Relaxed structures from a DFT study of these cases:
- Al on In's site with added H near the interface of amorphous Al2O3 on amorphous In3GaZn2O8
- Al on In's site near the interface of amorphous Al2O3 on amorphous In3GaZn2O8

They can include metastable forms and reference structures, such as a clean host or a free molecule. Learned potentials proposed many of the starting structures, and made any amorphous part.

A periodic cell (Al53Ga10HIn29O158Zn20, charge -1), relaxed in r2SCAN:
271
Lattice="11 0 0 0 11 0 0 0 26.1985" pbc="T T T"
O 7.548 9.485 0.229
O 0.34 10.07 0.189
In 8.227 3.533 0.414
In 2.556 3.762 0.648
O 5.543 7.166 0.607
Zn 6.976 0.254 0.838
Zn 3.596 0.36 0.776
O 9.213 5.205 0.999
O 5.967 3.191 1.149
Ga 5.728 5.277 1.053
In 3.465 7.47 1.105
O 1.31 7.734 1.147
In 9.399 9.114 1.088
O 3.851 5.234 1.414
In 0.091 6.02 1.426
Zn 0.048 2.427 1.629
O 9.177 2.26 1.716
O 3.265 9.691 1.728
O 3.28 2.054 1.903
Zn 1.329 9.728 1.961
O 1.024 4.001 2.262
O 5.858 0.132 2.424
O 9.435 7.5 2.409
O 0.855 0.801 2.574
O 8.844 10.55 2.556
Zn 8.45 5.745 2.721
In 5.319 2.134 2.814
O 6.516 5.639 2.758
O 3.937 7.284 3.16
Zn 4.14 5.221 3.431
Ga 10.305 0.111 3.534
Ga 2.337 1.557 3.474
Zn 8.871 2.754 3.546
O 0.565 6.521 3.608
O 0.219 9.449 3.616
In 4.288 9.487 3.565
O 7.156 2.002 3.947
O 9.434 4.535 4.026
Ga 10.188 7.739 4.124
O 4.708 3.552 4.218
O 6.155 8.954 4.222
In 7.264 10.732 4.164
O 3.603 0.433 4.263
In 0.641 4.452 4.334
Zn 2.309 7.144 4.288
O 10.031 1.532 4.626
In 6.411 6.913 4.598
O 2.646 5.313 4.822
O 1.775 2.601 4.885
O 8.539 7.152 5.023
O 2.941 8.758 5.189
Zn 1.163 9.508 5.356
In 6.333 2.925 5.646
O 8.861 10.2 5.572
O 6.839 5.033 5.735
O 10.858 8.104 5.897
O 6.379 0.556 6.018
Zn 4.33 0.56 6.057
In 8.954 5.037 6.082
In 3.156 3.923 6.194
O 0.102 4.853 6.343
O 5.128 6.95 6.278
In 9.122 1.078 6.507
Zn 1.203 1.586 6.508
O 4.542 2.428 6.657
O 8.144 3.009 6.817
O 1.252 10.66 6.845
In 8.887 8.453 6.855
Zn 0.393 6.588 7.101
In 3.846 8.294 7.1
Zn 5.839 5.529 7.372
O 10.65 1.885 7.55
O 4.316 10.353 7.628
O 2.121 2.873 7.727
O 9.353 6.472 7.676
O 1.777 7.791 7.896
O 7.141 8.827 7.961
In 6.436 10.843 8.041
O 4.156 4.765 8.155
Ga 0.894 9.491 8.194
O 8.346 0.637 8.475
In 3.993 2.62 8.736
O 10.148 9.16 8.774
In 7.766 2.843 8.924
O 5.922 1.745 9.023
In 0.352 3.081 9.025
O 6.798 4.93 9.028
O 4.329 8.042 9.201
Zn 8.645 5.667 9.279
O 9.483 3.947 9.766
In 6.504 8.136 9.811
O 1.768 9.753 9.815
In 3.894 10.176 9.803
Zn 2.321 7.619 9.876
O 3.208 1.166 10.047
In 4.799 5.314 10.128
In 9.216 0.172 10.316
Ga 10.13 8.096 10.339
O 1.792 3.744 10.383
O 5.993 10.135 10.364
O 10.79 1.51 10.486
O 8.458 7.244 10.471
Zn 1.402 0.509 10.637
O 0.546 6.96 10.595
O 4.596 3.348 10.8
O 7.95 1.845 10.98
Zn 5.971 1.88 11.043
O 3.253 6.479 11.249
O 5.846 6.701 11.329
Ga 2.956 2.734 11.565
O 9.959 9.527 11.591
In 1.425 5.336 11.695
In 9.356 3.109 11.898
O 3.596 9.225 11.873
Zn 7.753 6.418 12.184
Al 4.45 7.582 12.233
O 2.089 1.251 12.347
Zn 5.505 10.291 12.409
O 5.255 1.135 12.667
O 10.8 4.415 12.669
O 7.892 4.559 12.67
O 2.753 4.089 12.845
O 5.776 8.532 13.016
O 10.026 1.515 13.328
Ga 9.932 8.885 13.34
O 8.55 7.647 13.508
In 2.379 9.395 13.521
Ga 0.835 1.372 13.64
H 2.947 6.532 13.789
O 3.514 7.317 13.835
O 0.623 8.142 13.784
O 5.518 3.63 14.221
Al 7.239 4.101 14.23
Ga 5.922 1.722 14.27
Al 0.111 4.215 14.378
Zn 3.705 4.157 14.434
O 7.669 2.385 14.514
O 1.258 10.818 14.536
In 7.051 8.654 14.608
O 6.481 10.684 14.717
O 0.988 2.765 14.809
O 1.271 5.475 14.768
O 9.448 9.914 14.831
In 9.148 1.082 15.235
Al 0.724 7.082 15.211
O 9.628 4.398 15.34
O 7.233 5.524 15.385
O 3.122 9.33 15.537
O 3.987 5.77 15.868
O 10.113 7.226 15.929
O 5.608 7.646 15.945
Al 8.908 5.888 16.007
Al 3.693 7.642 15.958
O 5.259 1.528 16.056
Al 1.864 10.437 16.219
O 3.004 3.495 16.288
Al 9.709 8.974 16.346
Al 6.22 0.078 16.416
Al 5.705 5.812 16.403
O 1.965 7.112 16.426
Al 2.265 5.222 16.548
Al 1.244 2.569 16.604
O 8.012 8.508 16.619
O 2.102 1.054 16.839
O 10.406 1.996 16.757
O 7.92 0.351 16.875
O 0.307 9.655 16.905
Al 4.517 2.848 16.998
O 0.637 4.274 17.089
Al 9.784 3.614 17.275
O 5.68 4.175 17.265
O 5.493 9.817 17.394
Al 6.501 8.234 17.508
O 8.857 5.186 17.637
O 8.021 2.885 17.788
O 3.94 7.748 17.901
O 6.591 6.398 17.962
Al 7.233 4.435 18.126
O 2.609 10.182 18.16
Al 7.937 1.254 18.383
O 2.53 5.298 18.35
Al 4.119 9.395 18.402
O 4.171 2.018 18.493
Al 0.833 9.595 18.644
Al 2.533 1.072 18.702
O 1.436 2.539 18.715
Al 2.69 6.943 18.882
Al 1.097 4.372 19.007
O 10.195 3.489 19.136
O 6.458 0.614 19.155
O 1.325 7.999 19.179
O 10.133 9.099 19.241
O 6.799 8.54 19.258
O 9.327 0.892 19.407
O 0.041 5.763 19.426
O 0.814 0.2 19.5
Al 10.879 1.856 19.475
Al 7.192 6.802 19.696
O 7.456 4.74 19.878
Al 9.423 5.034 19.88
Al 10.646 7.439 19.895
Al 5.053 1.548 19.986
O 8.906 6.812 20.012
O 4.52 9.37 20.164
Al 6.366 9.996 20.309
Al 9.459 10.344 20.262
O 3.317 0.853 20.409
O 3.413 6.782 20.502
O 1.833 4.293 20.84
O 5.91 6.403 20.876
O 5.89 2.836 20.975
O 7.956 10.217 21.08
O 0.449 1.903 21.215
Al 6.11 4.643 21.316
Al 4.8 7.763 21.295
Al 0.957 0.195 21.426
O 5.548 0.374 21.384
O 2.055 9.812 21.533
Al 3.772 10.471 21.506
O 9.804 4.651 21.588
Al 2.914 5.495 21.587
O 0.1 7.451 21.615
O 10.415 10.406 21.713
O 6.144 8.795 21.971
Al 1.35 3.104 22.053
O 4.332 4.587 22.183
Al 6.487 1.681 22.32
Al 1.664 8.154 22.373
Al 0.063 5.766 22.487
O 3.595 8.268 22.575
O 8.149 2.296 22.683
O 1.848 6.295 22.748
Al 7.524 9.585 22.673
O 7.153 4.86 22.824
Al 8.796 4.111 22.949
O 2.74 2.429 22.986
O 0.596 4.043 23.299
O 3.952 10.917 23.301
O 1 0.426 23.407
Al 10.437 10.016 23.418
Al 4.114 3.422 23.507
O 8.958 8.917 23.469
O 6.98 0.09 23.559
O 5.557 2.404 23.684
O 9.776 5.895 23.74
O 0.719 8.807 23.849
Al 2.624 0.88 23.872
O 4.962 6.424 24.064
Al 6.515 5.763 24.232
Al 4.105 7.895 24.209
Al 8.55 1.553 24.27
Al 9.211 7.388 24.412
Al 5.38 10.798 24.364
O 9.816 0.34 24.549
O 9.315 3.37 24.584
O 7.511 7.125 24.826
O 5.345 9.089 24.813
Al 0.049 3.849 24.948
O 3.975 3.4 25.288
O 2.776 8.034 25.336
Al 0.509 0.611 25.362
O 2.325 0.636 25.547
O 7.443 1.793 25.65
Al 5.654 2.588 25.593
O 6.559 4.608 25.571
Al 0.982 8.406 25.619
O 5.16 0.771 25.828
O 10.226 7.774 25.79
Al 6.518 8.219 25.83
O 0.416 2.332 25.852
O 0.992 4.957 25.945

A periodic cell (Al53Ga10HIn29O158Zn20, net moment 1 μB), relaxed in r2SCAN:
271
Lattice="11 0 0 0 11 0 0 0 26.1985" pbc="T T T"
O 0.342 10.065 0.209
O 7.539 9.476 0.257
In 8.239 3.529 0.401
O 5.54 7.163 0.617
In 2.562 3.741 0.661
Zn 6.929 0.238 0.825
Zn 3.601 0.34 0.79
O 9.238 5.197 0.996
Ga 5.735 5.277 1.045
O 5.977 3.196 1.149
In 3.467 7.47 1.111
In 9.395 9.103 1.102
O 1.313 7.73 1.161
O 3.861 5.219 1.423
In 0.111 6.014 1.44
Zn 0.038 2.42 1.645
O 9.164 2.265 1.732
O 3.276 9.677 1.761
O 3.3 2.029 1.947
Zn 1.336 9.722 1.972
O 1.028 3.993 2.278
O 5.847 0.152 2.445
O 9.464 7.499 2.444
O 0.852 0.79 2.572
O 8.869 10.524 2.591
Zn 8.479 5.736 2.706
In 5.353 2.156 2.814
O 6.543 5.628 2.75
O 3.92 7.27 3.173
Zn 4.135 5.21 3.423
Ga 2.333 1.515 3.495
Ga 10.326 0.094 3.555
Zn 8.864 2.753 3.558
In 4.278 9.432 3.615
O 0.581 6.522 3.651
O 0.271 9.449 3.678
O 7.168 1.975 3.999
O 9.448 4.532 4.032
O 6.194 8.908 4.116
O 4.722 3.549 4.237
Ga 10.23 7.755 4.16
In 7.26 10.707 4.159
In 0.65 4.44 4.344
Zn 2.319 7.129 4.338
O 3.452 0.294 4.351
O 10.068 1.544 4.615
In 6.465 6.896 4.567
O 2.66 5.29 4.814
O 1.781 2.585 4.895
O 8.585 7.169 5.065
O 3.006 8.661 5.326
Zn 1.266 9.508 5.396
O 8.866 10.218 5.577
In 6.306 2.888 5.674
O 6.869 5.009 5.702
O 6.257 0.421 5.988
O 10.906 8.135 5.97
Zn 4.25 0.432 6.123
In 8.971 5.05 6.08
In 3.187 3.89 6.159
O 5.295 7.017 6.307
O 0.107 4.871 6.353
In 9.187 1.104 6.484
Zn 1.231 1.6 6.55
O 4.499 2.326 6.629
O 8.14 2.991 6.784
In 8.906 8.475 6.872
O 1.313 10.666 6.899
Zn 0.407 6.595 7.135
In 3.927 8.147 7.256
Zn 5.926 5.542 7.363
O 10.677 1.908 7.585
O 2.126 2.917 7.734
O 9.377 6.494 7.712
O 4.305 10.189 7.78
O 4.185 4.774 8.004
O 1.847 7.768 8.036
In 6.428 10.831 8.025
O 7.3 8.903 8.126
Ga 0.962 9.494 8.237
O 8.346 0.647 8.385
In 4.012 2.679 8.707
O 10.204 9.199 8.844
O 5.928 1.775 8.932
In 7.771 2.836 8.886
O 6.787 4.921 9.037
In 0.394 3.144 9.053
Zn 8.62 5.64 9.264
O 4.809 7.556 9.322
O 9.462 3.914 9.69
O 1.816 9.737 9.896
In 3.908 10.261 9.943
O 3.199 1.223 10.003
In 4.726 5.453 10.012
Zn 2.108 7.661 10.049
In 6.634 8.335 10.037
In 9.28 0.119 10.143
O 5.986 10.33 10.305
O 10.799 1.482 10.434
O 1.834 3.898 10.377
Ga 10.051 8.074 10.374
O 8.382 7.183 10.513
Zn 1.434 0.563 10.667
O 4.62 3.42 10.696
O 0.408 6.926 10.721
O 7.949 1.718 10.88
Zn 5.953 1.786 10.937
O 3.19 6.619 11.252
Ga 2.985 2.842 11.517
O 9.789 9.54 11.544
In 9.346 2.915 11.808
In 1.432 5.381 11.919
O 3.74 9.339 11.95
O 5.645 5.987 12.014
Zn 7.852 6.297 12.227
O 2.12 1.367 12.31
Al 4.423 7.506 12.344
O 6.086 8.372 12.399
O 10.89 4.009 12.466
H 5.531 5.126 12.465
O 5.312 1.187 12.643
O 8.03 4.457 12.627
Zn 5.56 10.282 12.591
O 2.918 4.138 12.837
O 10.055 1.393 13.315
Ga 9.926 8.976 13.313
O 8.657 7.591 13.483
Ga 0.878 1.425 13.62
In 2.491 9.394 13.611
O 0.631 8.331 13.725
O 3.654 7.529 13.922
Ga 5.879 2.023 14.147
O 5.692 3.874 14.138
O 0.912 5.64 14.079
Al 10.974 4.184 14.197
Al 7.569 4.142 14.297
Zn 3.841 4.451 14.384
O 7.682 2.352 14.495
In 7.009 8.373 14.473
O 1.367 10.902 14.529
O 6.293 10.314 14.551
O 0.956 2.848 14.773
O 9.45 9.925 14.828
Al 0.723 7.076 14.981
O 9.453 4.436 15.094
In 9.175 1.055 15.21
O 7.281 5.652 15.337
O 3.07 9.325 15.674
Al 3.676 7.595 15.795
O 5.234 1.506 15.859
O 4.055 5.727 15.889
O 10.191 7.225 15.872
O 5.623 7.626 15.918
Al 8.951 5.948 15.983
O 1.959 6.878 16.181
Al 1.836 10.476 16.236
Al 6.137 10.98 16.179
O 3.022 3.494 16.285
Al 9.738 8.941 16.303
Al 5.769 5.8 16.387
Al 1.244 2.611 16.541
O 8.059 8.412 16.57
O 7.8 0.345 16.733
O 10.402 2.023 16.711
Al 2.377 5.171 16.678
O 2.075 1.094 16.852
Al 4.545 2.798 16.927
O 0.291 9.683 16.911
O 0.648 4.311 17.017
O 5.743 4.119 17.184
O 5.496 9.811 17.337
Al 9.773 3.562 17.361
Al 6.537 8.246 17.462
O 8.872 5.138 17.555
O 8.037 2.842 17.798
O 3.877 7.721 17.849
O 6.6 6.372 17.949
Al 7.253 4.404 18.115
O 2.599 10.216 18.19
Al 7.896 1.177 18.298
Al 4.103 9.377 18.326
O 4.213 1.98 18.43
O 2.542 5.293 18.432
Al 0.834 9.599 18.65
Al 2.539 1.092 18.694
O 1.429 2.561 18.742
Al 2.714 6.953 18.933
Al 1.097 4.365 19.066
O 1.32 7.98 19.14
O 6.463 0.578 19.154
O 10.195 3.48 19.161
O 6.81 8.536 19.218
O 9.318 0.853 19.321
O 10.144 9.085 19.256
O 0.025 5.746 19.433
O 0.797 0.201 19.521
Al 10.875 1.833 19.489
Al 7.19 6.801 19.674
O 7.477 4.724 19.863
Al 9.417 5.03 19.933
Al 10.649 7.43 19.893
Al 5.068 1.534 19.959
O 8.902 6.803 20.011
O 4.519 9.361 20.124
Al 6.364 9.988 20.278
Al 9.458 10.341 20.25
O 3.331 0.881 20.392
O 3.41 6.783 20.543
O 1.82 4.303 20.881
O 5.908 6.394 20.854
O 5.889 2.833 20.959
O 7.953 10.208 21.062
O 0.431 1.902 21.233
Al 6.109 4.638 21.314
Al 4.804 7.768 21.295
Al 0.944 0.192 21.439
O 5.547 0.366 21.377
O 2.058 9.82 21.53
Al 3.776 10.483 21.476
O 9.811 4.64 21.62
Al 2.915 5.495 21.632
O 0.125 7.435 21.61
O 10.399 10.411 21.719
O 6.148 8.787 21.956
Al 1.341 3.095 22.077
O 4.336 4.577 22.2
Al 6.481 1.679 22.305
Al 1.672 8.156 22.384
Al 0.076 5.763 22.517
O 3.599 8.274 22.58
O 8.143 2.291 22.688
Al 7.527 9.58 22.656
O 7.154 4.857 22.822
O 1.856 6.3 22.792
O 2.733 2.416 23
Al 8.79 4.093 22.966
O 0.604 4.042 23.326
O 3.953 10.914 23.291
O 0.993 0.418 23.421
Al 10.43 10.012 23.424
Al 4.112 3.404 23.515
O 8.953 8.911 23.469
O 6.991 0.084 23.559
O 5.556 2.388 23.684
O 9.786 5.898 23.761
Al 2.623 0.861 23.878
O 0.714 8.804 23.855
O 4.963 6.426 24.073
Al 6.516 5.763 24.23
Al 4.103 7.897 24.213
Al 8.527 1.517 24.267
Al 9.21 7.389 24.422
Al 5.379 10.795 24.353
O 9.812 0.327 24.566
O 9.316 3.36 24.596
O 7.511 7.121 24.837
O 5.347 9.09 24.816
Al 0.05 3.844 24.968
O 3.981 3.384 25.301
O 2.777 8.042 25.349
Al 0.508 0.603 25.375
O 2.33 0.626 25.559
Al 5.66 2.578 25.593
O 6.566 4.608 25.571
Al 0.98 8.407 25.628
O 7.436 1.787 25.654
O 5.162 0.757 25.833
O 10.222 7.779 25.805
Al 6.514 8.215 25.834
O 0.419 2.325 25.873
O 1.006 4.946 25.966

A periodic cell (Al53Ga10HIn29O158Zn20, charge +1), relaxed in r2SCAN:
271
Lattice="11 0 0 0 11 0 0 0 26.1985" pbc="T T T"
O 7.529 9.47 0.25
O 0.324 10.067 0.205
In 8.252 3.508 0.381
In 2.548 3.765 0.639
O 5.553 7.152 0.633
Zn 6.912 0.229 0.818
Zn 3.57 0.356 0.763
O 9.204 5.184 1.023
Ga 5.731 5.262 1.058
In 3.473 7.46 1.101
In 9.386 9.114 1.087
O 5.96 3.19 1.164
O 1.318 7.73 1.16
O 3.851 5.225 1.426
In 0.075 6.032 1.404
Zn 0.052 2.435 1.611
O 9.184 2.245 1.717
O 3.265 9.693 1.739
O 3.288 2.05 1.91
Zn 1.328 9.714 1.952
O 1.026 4 2.269
O 9.432 7.496 2.419
O 5.853 0.115 2.456
O 0.861 0.804 2.57
O 8.847 10.528 2.585
Zn 8.44 5.735 2.723
In 5.32 2.129 2.815
O 6.505 5.634 2.791
O 3.952 7.287 3.166
Zn 4.14 5.213 3.423
Ga 10.321 0.118 3.511
Ga 2.341 1.551 3.465
Zn 8.877 2.751 3.532
O 0.571 6.529 3.621
O 0.231 9.453 3.626
In 4.303 9.493 3.553
O 7.16 1.999 3.947
O 9.435 4.527 4.037
Ga 10.193 7.747 4.12
O 4.704 3.544 4.238
In 7.277 10.723 4.164
O 3.595 0.427 4.281
In 0.645 4.462 4.323
Zn 2.32 7.145 4.272
O 6.147 8.959 4.271
O 10.03 1.519 4.623
In 6.409 6.913 4.599
O 2.657 5.315 4.833
O 1.775 2.597 4.875
O 8.54 7.15 5.033
O 2.954 8.752 5.198
Zn 1.179 9.505 5.352
In 6.353 2.918 5.643
O 8.854 10.189 5.596
O 6.851 5.026 5.742
O 10.857 8.114 5.903
O 6.402 0.554 6.025
Zn 4.355 0.552 6.054
In 3.179 3.874 6.139
In 8.966 5.043 6.077
O 0.111 4.856 6.339
O 5.145 6.943 6.294
In 9.134 1.071 6.497
Zn 1.197 1.585 6.489
O 4.57 2.421 6.663
O 8.156 3 6.814
In 8.893 8.443 6.848
O 1.249 10.665 6.839
Zn 0.417 6.593 7.072
In 3.876 8.307 7.092
Zn 5.841 5.502 7.368
O 10.651 1.907 7.534
O 4.332 10.353 7.623
O 2.146 2.858 7.703
O 9.377 6.475 7.678
O 1.795 7.798 7.881
O 7.159 8.798 7.964
In 6.451 10.823 8.04
O 4.177 4.759 8.175
Ga 0.925 9.499 8.191
O 8.372 0.6 8.455
In 4.009 2.62 8.732
O 10.176 9.194 8.788
In 7.791 2.827 8.91
O 5.955 1.751 8.989
In 0.394 3.069 9.013
O 6.83 4.905 9.013
O 4.353 8.068 9.195
Zn 8.665 5.65 9.266
O 9.506 3.922 9.728
Zn 2.343 7.621 9.847
In 6.523 8.165 9.826
O 1.81 9.744 9.807
In 3.952 10.165 9.841
O 3.271 1.144 10.037
In 4.838 5.268 10.136
In 9.287 0.16 10.255
Ga 10.146 8.091 10.322
O 6.055 10.18 10.293
O 10.856 1.473 10.433
O 1.849 3.736 10.353
O 8.472 7.252 10.429
Zn 1.479 0.512 10.627
O 0.561 6.964 10.571
O 4.642 3.31 10.793
O 7.992 1.787 10.932
Zn 5.992 1.735 10.988
O 3.272 6.482 11.201
O 5.862 6.702 11.26
O 9.922 9.542 11.546
Ga 3.005 2.75 11.581
In 1.465 5.332 11.663
In 9.354 3.085 11.863
O 3.627 9.256 11.886
Zn 7.784 6.413 12.139
Al 4.46 7.591 12.192
O 2.112 1.284 12.335
O 10.85 4.361 12.557
O 7.912 4.554 12.566
O 5.267 1.186 12.681
O 2.815 4.127 12.831
Zn 5.507 10.325 12.76
O 5.826 8.483 12.947
O 10.017 1.478 13.26
Ga 9.918 8.925 13.316
O 8.579 7.647 13.445
In 2.374 9.385 13.513
Ga 0.827 1.383 13.609
H 2.934 6.552 13.749
O 0.606 8.161 13.722
O 3.508 7.33 13.781
Ga 5.894 1.968 14.216
O 5.629 3.82 14.199
Al 7.462 4.195 14.239
Al 0.052 4.239 14.293
Zn 3.779 4.285 14.415
O 7.687 2.41 14.459
O 1.254 10.826 14.498
In 7.052 8.52 14.608
O 6.426 10.538 14.646
O 1.213 5.486 14.71
O 0.91 2.787 14.766
O 9.444 9.923 14.814
O 9.45 4.504 15.014
In 9.123 1.076 15.19
Al 0.699 7.099 15.156
O 7.225 5.664 15.335
O 3.106 9.34 15.517
O 3.967 5.79 15.849
O 5.226 1.552 15.941
O 10.107 7.248 15.899
Al 8.908 5.916 15.961
Al 3.667 7.658 15.977
O 5.573 7.662 15.952
O 2.968 3.517 16.242
Al 1.845 10.451 16.203
Al 6.156 0.061 16.299
Al 9.698 8.985 16.339
Al 5.7 5.824 16.372
O 1.937 7.116 16.371
Al 2.216 5.229 16.515
Al 1.19 2.587 16.555
O 8.005 8.505 16.612
O 10.342 2.013 16.707
O 7.838 0.375 16.8
O 2.056 1.078 16.806
O 0.29 9.671 16.889
Al 4.485 2.855 16.95
O 0.548 4.272 17.046
O 5.678 4.171 17.203
Al 9.733 3.546 17.403
O 5.465 9.84 17.369
O 8.835 5.127 17.535
Al 6.486 8.254 17.503
O 7.985 2.862 17.838
O 6.58 6.394 17.949
O 3.903 7.762 17.892
Al 7.208 4.436 18.113
O 2.589 10.199 18.126
O 2.476 5.305 18.314
Al 7.893 1.206 18.356
O 4.164 2.009 18.44
Al 4.101 9.414 18.395
Al 0.816 9.593 18.631
Al 2.51 1.084 18.673
O 1.393 2.542 18.699
Al 2.674 6.938 18.883
Al 1.077 4.369 19.014
O 6.437 0.588 19.167
O 10.162 3.468 19.19
O 1.306 7.993 19.162
O 10.117 9.086 19.224
O 6.777 8.543 19.25
O 9.311 0.857 19.363
O 0.004 5.743 19.43
O 0.804 0.191 19.502
Al 10.863 1.829 19.503
Al 7.174 6.802 19.687
O 7.451 4.748 19.864
Al 9.397 5.032 19.945
Al 10.633 7.431 19.892
Al 5.037 1.548 19.957
O 8.889 6.81 20.011
O 4.501 9.373 20.159
Al 6.349 9.995 20.315
Al 9.441 10.324 20.254
O 3.317 0.859 20.371
O 3.401 6.767 20.491
O 1.828 4.282 20.83
O 5.897 6.404 20.874
O 5.866 2.846 20.952
O 7.943 10.208 21.083
O 0.439 1.888 21.227
Al 6.087 4.649 21.318
Al 4.781 7.764 21.288
Al 0.939 0.177 21.432
O 5.529 0.382 21.393
O 2.057 9.814 21.541
Al 3.765 10.492 21.493
O 9.781 4.644 21.632
Al 2.902 5.489 21.589
O 0.097 7.439 21.611
O 10.4 10.385 21.707
Al 1.351 3.093 22.05
O 6.122 8.8 21.971
O 4.319 4.585 22.194
Al 6.452 1.7 22.294
Al 1.658 8.142 22.377
Al 0.061 5.759 22.515
O 3.582 8.237 22.577
O 8.123 2.266 22.677
Al 7.518 9.565 22.673
O 7.139 4.841 22.826
O 1.842 6.285 22.754
O 2.736 2.406 22.982
Al 8.761 4.047 22.954
O 0.608 4.032 23.298
O 3.941 10.903 23.303
O 0.976 0.409 23.415
Al 10.427 9.995 23.416
Al 4.098 3.412 23.511
O 8.949 8.895 23.475
O 6.997 0.076 23.587
O 5.545 2.395 23.686
O 9.819 5.892 23.795
Al 2.607 0.859 23.87
O 0.709 8.79 23.856
O 4.961 6.409 24.104
Al 8.468 1.449 24.25
Al 6.515 5.745 24.24
Al 4.099 7.88 24.21
Al 9.216 7.377 24.43
Al 5.37 10.785 24.362
O 9.792 0.308 24.555
O 9.297 3.354 24.582
O 7.515 7.104 24.841
O 5.341 9.077 24.817
Al 0.029 3.854 24.934
O 3.967 3.39 25.296
O 2.776 8.033 25.347
Al 0.483 0.609 25.355
O 2.303 0.627 25.548
Al 5.648 2.589 25.598
O 6.56 4.586 25.58
Al 0.981 8.403 25.624
O 7.421 1.774 25.661
O 5.149 0.757 25.837
O 0.406 2.334 25.847
O 10.224 7.765 25.821
Al 6.511 8.199 25.829
O 0.98 4.951 25.951
